Relaxed structures from a DFT study of the etch step *AlF + *F → AlF2(g) (the Al is an adatom, and takes F from the terrace) on RuAl(110) with 1.0 F per nm² on its terrace

They can include metastable forms and reference structures, such as a clean host or a free molecule. Learned potentials proposed many of the starting structures, and made any amorphous part.

A slab (Al33F2Ru32), relaxed in r2SCAN+rVV10 with the first 32 atoms held:
67
Lattice="11.9071 0 0 -5.9535 8.4196 0 0 0 22.5" pbc="T T F"
Al 1.488 0 6
Al 4.465 0 6
Al 7.442 0 6
Al 10.419 0 6
Ru 0 2.105 6
Ru 2.977 2.105 6
Ru 5.954 2.105 6
Ru 8.93 2.105 6
Al -1.488 4.21 6
Al 1.488 4.21 6
Al 4.465 4.21 6
Al 7.442 4.21 6
Ru -2.977 6.315 6
Ru 0 6.315 6
Ru 2.977 6.315 6
Ru 5.954 6.315 6
Ru 0 0 8.105
Ru 2.977 0 8.105
Ru 5.954 0 8.105
Ru 8.93 0 8.105
Al -1.488 2.105 8.105
Al 1.488 2.105 8.105
Al 4.465 2.105 8.105
Al 7.442 2.105 8.105
Ru -2.977 4.21 8.105
Ru 0 4.21 8.105
Ru 2.977 4.21 8.105
Ru 5.954 4.21 8.105
Al -4.465 6.315 8.105
Al -1.488 6.315 8.105
Al 1.488 6.315 8.105
Al 4.465 6.315 8.105
Al 1.485 4.216 10.144
Al 7.445 4.216 10.143
Al 1.472 0.004 10.203
Al 7.459 0.004 10.203
Al 10.419 0.026 10.18
Ru 0.001 2.117 10.186
Ru 2.98 2.091 10.19
Ru 5.95 2.091 10.19
Ru 8.929 2.117 10.186
Al -1.488 4.222 10.19
Al 4.465 4.195 10.23
Ru -2.981 6.318 10.195
Ru 0.004 6.318 10.195
Ru 2.997 6.322 10.231
Ru 5.933 6.322 10.231
Al -1.488 8.408 10.187
Al 4.465 2.088 12.245
Ru 8.999 0.066 12.292
Ru 11.838 0.066 12.292
Al 1.46 2.025 12.28
Al 7.47 2.024 12.28
Al -1.488 2.228 12.261
Ru 2.867 4.145 12.333
Ru 6.063 4.145 12.333
Ru 0.078 4.23 12.271
Ru 8.852 4.229 12.271
Al 4.465 6.123 12.324
Al -1.489 6.271 12.295
Al -4.49 6.361 12.298
Al 1.514 6.361 12.298
Ru -2.959 8.393 12.283
Ru -0.018 8.393 12.282
F 4.466 7.219 13.733
Al 4.465 4.068 14.191
F 4.465 3.996 15.833

A slab (Al33F2Ru32), relaxed in r2SCAN+rVV10 with the first 32 atoms held:
67
Lattice="11.9071 0 0 -5.9535 8.4196 0 0 0 22.5" pbc="T T F"
Al 1.488 0 6
Al 4.465 0 6
Al 7.442 0 6
Al 10.419 0 6
Ru 0 2.105 6
Ru 2.977 2.105 6
Ru 5.954 2.105 6
Ru 8.93 2.105 6
Al -1.488 4.21 6
Al 1.488 4.21 6
Al 4.465 4.21 6
Al 7.442 4.21 6
Ru -2.977 6.315 6
Ru 0 6.315 6
Ru 2.977 6.315 6
Ru 5.954 6.315 6
Ru 0 0 8.105
Ru 2.977 0 8.105
Ru 5.954 0 8.105
Ru 8.93 0 8.105
Al -1.488 2.105 8.105
Al 1.488 2.105 8.105
Al 4.465 2.105 8.105
Al 7.442 2.105 8.105
Ru -2.977 4.21 8.105
Ru 0 4.21 8.105
Ru 2.977 4.21 8.105
Ru 5.954 4.21 8.105
Al -4.465 6.315 8.105
Al -1.488 6.315 8.105
Al 1.488 6.315 8.105
Al 4.465 6.315 8.105
Al 1.488 0.018 10.191
Al 10.434 0.007 10.196
Ru -0.002 2.113 10.18
Ru 2.977 2.107 10.189
Ru 5.955 2.088 10.193
Ru 8.931 2.099 10.188
Al -1.486 4.219 10.171
Al 1.479 4.22 10.162
Al 4.452 4.216 10.194
Al 7.46 4.201 10.166
Ru -2.993 6.323 10.227
Ru -0.003 6.32 10.191
Ru 2.979 6.327 10.198
Ru 5.972 6.324 10.235
Al -1.506 8.418 10.199
Al 1.489 8.417 10.197
Ru 0.04 0.041 12.297
Ru 2.934 0.043 12.301
Ru 8.948 0.002 12.279
Al -1.437 2.069 12.273
Al 4.417 2.086 12.266
Al 7.449 2.067 12.31
Al 1.476 2.165 12.258
Ru 5.953 4.129 12.267
Ru 8.981 4.127 12.271
Ru -0.001 4.235 12.272
Ru 2.927 4.232 12.319
Al -1.497 6.313 12.277
Al 1.482 6.347 12.306
Al 4.473 6.303 12.274
Ru -0.017 8.417 12.281
Al 7.444 6.098 12.377
F -4.468 7.23 13.738
Al 4.52 4.205 14.202
F 4.474 4.191 15.845

A slab (Al33F2Ru32), relaxed in r2SCAN+rVV10 with the first 32 atoms held:
67
Lattice="11.9071 0 0 -5.9535 8.4196 0 0 0 22.5" pbc="T T F"
Al 1.488 0 6
Al 4.465 0 6
Al 7.442 0 6
Al 10.419 0 6
Ru 0 2.105 6
Ru 2.977 2.105 6
Ru 5.954 2.105 6
Ru 8.93 2.105 6
Al -1.488 4.21 6
Al 1.488 4.21 6
Al 4.465 4.21 6
Al 7.442 4.21 6
Ru -2.977 6.315 6
Ru 0 6.315 6
Ru 2.977 6.315 6
Ru 5.954 6.315 6
Ru 0 0 8.105
Ru 2.977 0 8.105
Ru 5.954 0 8.105
Ru 8.93 0 8.105
Al -1.488 2.105 8.105
Al 1.488 2.105 8.105
Al 4.465 2.105 8.105
Al 7.442 2.105 8.105
Ru -2.977 4.21 8.105
Ru 0 4.21 8.105
Ru 2.977 4.21 8.105
Ru 5.954 4.21 8.105
Al -4.465 6.315 8.105
Al -1.488 6.315 8.105
Al 1.488 6.315 8.105
Al 4.465 6.315 8.105
Al 1.489 0.001 10.169
Al 4.467 0.005 10.192
Al 7.437 0.01 10.171
Ru -0.014 2.106 10.23
Ru 2.974 2.102 10.196
Ru 5.952 2.107 10.19
Ru 8.942 2.108 10.221
Al -1.495 4.222 10.165
Al 1.467 4.21 10.237
Al 4.478 4.209 10.156
Al 7.455 4.215 10.203
Ru -2.979 6.324 10.183
Ru 0.002 6.318 10.193
Ru 2.978 6.316 10.194
Ru 5.952 6.312 10.187
Al 4.466 8.41 10.196
Ru 2.934 0.007 12.28
Ru 5.991 0.031 12.282
Al 10.422 1.888 12.337
Al 1.484 2.138 12.264
Al 4.462 2.074 12.309
Al 7.447 2.146 12.274
Ru 3.041 4.205 12.311
Ru 5.912 4.194 12.273
Ru -2.895 4.262 12.277
Al 7.47 6.23 12.271
Al 1.453 6.259 12.252
Al 4.471 6.322 12.303
Al -1.489 6.421 12.258
Ru -5.883 8.348 12.277
Ru 2.914 8.358 12.272
Ru -0.113 4.264 12.383
F -1.549 2.942 13.759
Al 1.57 4.263 14.203
F 1.466 4.212 15.842

A slab (Al33F2Ru32, net moment 0.8 μB), relaxed in r2SCAN+rVV10 with the first 32 atoms held:
67
Lattice="11.9071 0 0 -5.9535 8.4196 0 0 0 22.5" pbc="T T F"
Al 1.488 0 6
Al 4.465 0 6
Al 7.442 0 6
Al 10.419 0 6
Ru 0 2.105 6
Ru 2.977 2.105 6
Ru 5.954 2.105 6
Ru 8.93 2.105 6
Al -1.488 4.21 6
Al 1.488 4.21 6
Al 4.465 4.21 6
Al 7.442 4.21 6
Ru -2.977 6.315 6
Ru 0 6.315 6
Ru 2.977 6.315 6
Ru 5.954 6.315 6
Ru 0 0 8.105
Ru 2.977 0 8.105
Ru 5.954 0 8.105
Ru 8.93 0 8.105
Al -1.488 2.105 8.105
Al 1.488 2.105 8.105
Al 4.465 2.105 8.105
Al 7.442 2.105 8.105
Ru -2.977 4.21 8.105
Ru 0 4.21 8.105
Ru 2.977 4.21 8.105
Ru 5.954 4.21 8.105
Al -4.465 6.315 8.105
Al -1.488 6.315 8.105
Al 1.488 6.315 8.105
Al 4.465 6.315 8.105
Al 1.485 4.215 10.144
Al 7.445 4.215 10.144
Al 1.474 0.003 10.2
Al 7.457 0.003 10.2
Al 10.419 0.025 10.178
Ru 0.001 2.115 10.189
Ru 2.98 2.092 10.191
Ru 5.95 2.091 10.191
Ru 8.929 2.116 10.189
Al -1.488 4.221 10.19
Al 4.465 4.195 10.229
Ru -2.981 6.318 10.197
Ru 0.004 6.319 10.197
Ru 2.997 6.323 10.233
Ru 5.934 6.323 10.233
Al -1.489 8.408 10.184
Al 4.465 2.09 12.246
Ru 8.992 0.069 12.297
Ru 11.844 0.068 12.297
Al 1.464 2.03 12.28
Al 7.466 2.031 12.281
Al -1.488 2.227 12.263
Ru 2.869 4.148 12.333
Ru 6.061 4.148 12.334
Ru 0.076 4.228 12.273
Ru 8.854 4.229 12.272
Al 4.465 6.128 12.324
Al -1.488 6.271 12.297
Al -4.488 6.358 12.298
Al 1.511 6.358 12.297
Ru -2.959 8.394 12.286
Ru -0.017 8.395 12.286
F 4.466 7.226 13.734
Al 4.465 4.071 14.193
F 4.464 3.997 15.835

A slab (Al33F2Ru32, net moment 0.8 μB), relaxed in r2SCAN+rVV10 with the first 32 atoms held:
67
Lattice="11.9071 0 0 -5.9535 8.4196 0 0 0 22.5" pbc="T T F"
Al 1.488 0 6
Al 4.465 0 6
Al 7.442 0 6
Al 10.419 0 6
Ru 0 2.105 6
Ru 2.977 2.105 6
Ru 5.954 2.105 6
Ru 8.93 2.105 6
Al -1.488 4.21 6
Al 1.488 4.21 6
Al 4.465 4.21 6
Al 7.442 4.21 6
Ru -2.977 6.315 6
Ru 0 6.315 6
Ru 2.977 6.315 6
Ru 5.954 6.315 6
Ru 0 0 8.105
Ru 2.977 0 8.105
Ru 5.954 0 8.105
Ru 8.93 0 8.105
Al -1.488 2.105 8.105
Al 1.488 2.105 8.105
Al 4.465 2.105 8.105
Al 7.442 2.105 8.105
Ru -2.977 4.21 8.105
Ru 0 4.21 8.105
Ru 2.977 4.21 8.105
Ru 5.954 4.21 8.105
Al -4.465 6.315 8.105
Al -1.488 6.315 8.105
Al 1.488 6.315 8.105
Al 4.465 6.315 8.105
Al 1.47 4.207 10.147
Al 7.46 4.207 10.147
Al 1.487 0.004 10.19
Al 7.444 0.005 10.189
Al 10.419 0.004 10.187
Ru -0.002 2.102 10.193
Ru 2.993 2.102 10.23
Ru 5.937 2.102 10.232
Ru 8.932 2.102 10.192
Al -1.488 4.21 10.196
Al 4.465 4.213 10.204
Ru -2.977 6.318 10.19
Ru 0 6.318 10.19
Ru 2.978 6.323 10.196
Ru 5.951 6.323 10.196
Al -1.489 8.415 10.177
Ru 8.949 -0.001 12.29
Ru 11.888 -0.001 12.29
Al -1.489 2.133 12.288
Al 1.482 2.069 12.291
Al 7.449 2.07 12.291
Ru 0.048 4.202 12.284
Ru 2.903 4.233 12.277
Ru 6.027 4.233 12.279
Ru 8.882 4.203 12.284
Al -4.461 6.343 12.297
Al -1.488 6.261 12.286
Al 1.483 6.344 12.298
Al 4.464 6.284 12.289
Ru -2.959 8.389 12.273
Ru -0.018 8.389 12.273
Al 4.465 2.098 12.43
Al 4.463 4.071 14.247
F 4.465 2.285 14.376
F 4.463 4.729 15.755

A slab (Al33F2Ru32, net moment 0.8 μB), relaxed in r2SCAN+rVV10 with the first 32 atoms held:
67
Lattice="11.9071 0 0 -5.9535 8.4196 0 0 0 22.5" pbc="T T F"
Al 1.488 0 6
Al 4.465 0 6
Al 7.442 0 6
Al 10.419 0 6
Ru 0 2.105 6
Ru 2.977 2.105 6
Ru 5.954 2.105 6
Ru 8.93 2.105 6
Al -1.488 4.21 6
Al 1.488 4.21 6
Al 4.465 4.21 6
Al 7.442 4.21 6
Ru -2.977 6.315 6
Ru 0 6.315 6
Ru 2.977 6.315 6
Ru 5.954 6.315 6
Ru 0 0 8.105
Ru 2.977 0 8.105
Ru 5.954 0 8.105
Ru 8.93 0 8.105
Al -1.488 2.105 8.105
Al 1.488 2.105 8.105
Al 4.465 2.105 8.105
Al 7.442 2.105 8.105
Ru -2.977 4.21 8.105
Ru 0 4.21 8.105
Ru 2.977 4.21 8.105
Ru 5.954 4.21 8.105
Al -4.465 6.315 8.105
Al -1.488 6.315 8.105
Al 1.488 6.315 8.105
Al 4.465 6.315 8.105
Al -1.506 4.213 10.147
Al 4.483 4.213 10.147
Al 7.442 0.005 10.177
Ru 0.003 2.096 10.196
Ru 2.974 2.096 10.197
Ru 5.953 2.103 10.19
Ru 8.931 2.102 10.19
Al 1.489 4.208 10.207
Al 7.442 4.21 10.196
Ru -2.979 6.317 10.193
Ru 0.016 6.319 10.229
Ru 2.96 6.319 10.229
Ru 5.956 6.318 10.193
Al -4.465 8.416 10.188
Al -1.49 8.416 10.191
Al 4.467 8.416 10.191
Ru 0.019 0.001 12.291
Ru 2.959 0 12.291
Ru 5.973 0.032 12.273
Ru 8.911 0.031 12.273
Al 1.489 2.135 12.289
Al 4.47 2.075 12.297
Al 10.414 2.074 12.297
Al 7.442 2.161 12.286
Ru -2.928 4.218 12.283
Ru -0.075 4.186 12.28
Ru 3.053 4.186 12.28
Ru 5.905 4.217 12.283
Al 7.442 6.286 12.288
Al -1.493 6.351 12.29
Al 4.472 6.35 12.289
Al 1.489 6.32 12.425
Al 1.49 4.35 14.247
F 1.494 6.136 14.376
F 1.49 3.69 15.755

A slab (Al33F2Ru32), relaxed in r2SCAN+rVV10 with the first 32 atoms held:
67
Lattice="11.9071 0 0 -5.9535 8.4196 0 0 0 22.5" pbc="T T F"
Al 1.488 0 6
Al 4.465 0 6
Al 7.442 0 6
Al 10.419 0 6
Ru 0 2.105 6
Ru 2.977 2.105 6
Ru 5.954 2.105 6
Ru 8.93 2.105 6
Al -1.488 4.21 6
Al 1.488 4.21 6
Al 4.465 4.21 6
Al 7.442 4.21 6
Ru -2.977 6.315 6
Ru 0 6.315 6
Ru 2.977 6.315 6
Ru 5.954 6.315 6
Ru 0 0 8.105
Ru 2.977 0 8.105
Ru 5.954 0 8.105
Ru 8.93 0 8.105
Al -1.488 2.105 8.105
Al 1.488 2.105 8.105
Al 4.465 2.105 8.105
Al 7.442 2.105 8.105
Ru -2.977 4.21 8.105
Ru 0 4.21 8.105
Ru 2.977 4.21 8.105
Ru 5.954 4.21 8.105
Al -4.465 6.315 8.105
Al -1.488 6.315 8.105
Al 1.488 6.315 8.105
Al 4.465 6.315 8.105
Al 1.488 0 10.185
Al 7.441 0 10.187
Al 10.419 0.008 10.189
Ru 0.002 2.112 10.198
Ru 2.984 2.099 10.196
Ru 5.951 2.102 10.196
Ru 8.924 2.111 10.195
Al -1.481 4.21 10.207
Al 1.471 4.21 10.225
Al 4.479 4.21 10.153
Al 7.435 4.21 10.183
Ru -2.983 6.309 10.196
Ru 0.001 6.307 10.198
Ru 2.984 6.321 10.196
Ru 5.952 6.318 10.196
Al -1.488 8.412 10.19
Ru 0.007 0.009 12.284
Ru 8.925 0.018 12.286
Al 1.516 2.121 12.266
Al 4.457 2.089 12.309
Al 7.422 2.114 12.29
Al 10.414 2.106 12.275
Ru 3.006 4.211 12.303
Ru 5.919 4.209 12.283
Ru 8.901 4.208 12.282
Al -1.494 6.312 12.277
Al 1.513 6.3 12.268
Al 4.461 6.331 12.307
Al 7.423 6.303 12.291
Ru -2.985 8.399 12.286
Ru 0.005 8.41 12.285
Ru -0.04 4.212 12.38
Al 1.956 4.221 14.47
F 0.256 4.166 14.686
F 2.662 4.289 15.956
